Relaxed structures from a DFT study of the aqueous cleavage of the Si-O bond of Si(OH)3-OH by HF with H3O⁺; 3 further explicit waters, its parts already together

They can include metastable forms and fragments. Learned potentials proposed many of the starting structures.

The reactants' complex (1 F, 14 H, 8 O and 1 Si atoms, charge +1, singlet), relaxed in B3LYP-D4 in a continuum of water:
24
pbc="F F F"
O 0.626 1.333 -1.886
Si -0.98 1.022 -1.682
O -1.362 1.651 -0.206
O -1.165 -0.581 -1.783
O -1.944 1.772 -2.754
F 2.228 0.929 1.673
O -0.688 -1.694 2.221
O 2.298 -0.204 -0.443
O -0.148 0.878 2.045
O 0.495 -2.072 -0.226
H 0.93 2.255 -1.898
H -2.294 1.817 0.013
H -0.586 -1.185 -1.25
H -1.969 1.478 -3.678
H 2.313 0.299 0.508
H -1.635 -1.915 2.246
H -0.394 -0.094 2.154
H -0.303 -2.124 3.003
H 1.699 -1.016 -0.333
H 1.79 0.396 -1.059
H -0.597 1.197 1.208
H 0.912 0.924 1.897
H 0.683 -2.998 -0.445
H 0.091 -2.067 0.676

The products' complex (1 F, 14 H, 8 O and 1 Si atoms, charge +1, singlet), relaxed in B3LYP-D4 in a continuum of water:
24
pbc="F F F"
O 1.653 1.899 -0.391
Si 0.152 2.398 -0.711
O -0.907 2.341 0.504
O -0.521 1.594 -1.983
O 1.933 -0.67 0.3
F 0.303 3.947 -1.095
O -1.609 -0.786 -1.322
O -1.815 -0.129 1.169
O 0.338 -1.125 2.485
O 0.453 -2.214 -1.384
H 1.797 0.947 -0.126
H -1.28 1.472 0.806
H 0.002 1.477 -2.794
H 2.852 -0.934 0.463
H 0.559 -0.638 3.296
H 1.448 -0.84 1.145
H -1.303 0.096 -1.676
H -1.778 -0.622 -0.329
H -2.646 -0.24 1.656
H -1.1 -0.545 1.717
H 0.299 -2.058 2.753
H 1.093 -1.696 -0.829
H -0.766 -1.417 -1.382
H 0.844 -2.258 -2.271

An intermediate (1 F, 14 H, 8 O and 1 Si atoms, charge +1, singlet), relaxed in B3LYP-D4 in a continuum of water:
24
pbc="F F F"
O 0.638 -0.817 -1.372
Si 0.868 0.787 -1.857
O 2.219 1.584 -1.314
O -0.394 1.564 -2.603
O 0.073 1.316 -0.256
F 1.591 0.303 -3.319
O -2.019 -1.858 1.595
O 0.511 -1.662 1.023
O -2.352 0.496 0.124
O 1.343 0.606 2.045
H 0.959 -1.482 -2.002
H 2.981 1.524 -1.907
H -0.389 1.493 -3.568
H 0.581 1.158 0.58
H -2.916 1.128 0.596
H -2.223 -1.838 2.545
H -2.456 -2.655 1.253
H -0.466 -1.781 1.273
H 0.859 -0.87 1.542
H 0.544 -1.362 0.034
H -2.336 -0.314 0.683
H -0.885 1.016 -0.093
H 0.967 0.929 2.88
H 2.303 0.736 2.118

An intermediate (1 F, 14 H, 8 O and 1 Si atoms, charge +1, singlet), relaxed in B3LYP-D4 in a continuum of water:
24
pbc="F F F"
O -0.501 0.903 0.624
Si -0.65 1.629 -1.099
O -0.006 0.19 -1.7
O -2.28 1.688 -0.793
O 0.407 2.789 -0.56
F -0.788 2.297 -2.655
O -0.101 -2.12 -0.596
O 1.943 0.41 1.545
O 1.992 -2.244 0.818
O -1.937 -1.336 1.135
H -1.075 0.127 0.858
H 0.08 0.158 -2.666
H -2.813 2.006 -1.536
H 0.664 3.435 -1.234
H 2.04 0.594 2.495
H -0.845 -1.991 0.066
H -0.038 -1.219 -1.082
H 0.775 -2.216 -0.04
H 0.419 0.729 0.978
H 2.605 0.973 1.109
H 2.795 -2.462 0.318
H 2.103 -1.306 1.111
H -2.87 -1.345 0.865
H -1.919 -1.689 2.04

An intermediate (1 F, 14 H, 8 O and 1 Si atoms, charge +1, singlet), relaxed in B3LYP-D4 in a continuum of water:
24
pbc="F F F"
O -0.785 1.019 2.314
Si -0.817 1.192 0.671
O -2.189 1.424 -0.22
O -1.224 -0.613 0.606
O 0.631 0.83 -0.19
F -0.377 2.817 0.687
O 1.314 -1.453 -0.926
O 0.524 -2.298 1.65
O -1.354 -1.751 -1.782
O 2.409 2.56 -0.793
H -0.534 1.817 2.801
H -2.351 2.342 -0.484
H -0.615 -1.245 1.095
H 0.939 -0.134 -0.513
H 1.32 1.552 -0.435
H 1.253 -1.944 -0.078
H 0.51 -1.732 -1.417
H -1.688 -1.209 -2.515
H 1.02 -1.991 2.427
H 0.198 -3.182 1.885
H -1.836 -2.592 -1.841
H -1.382 -1.018 -0.298
H 2.995 2.224 -1.491
H 2.038 3.383 -1.152
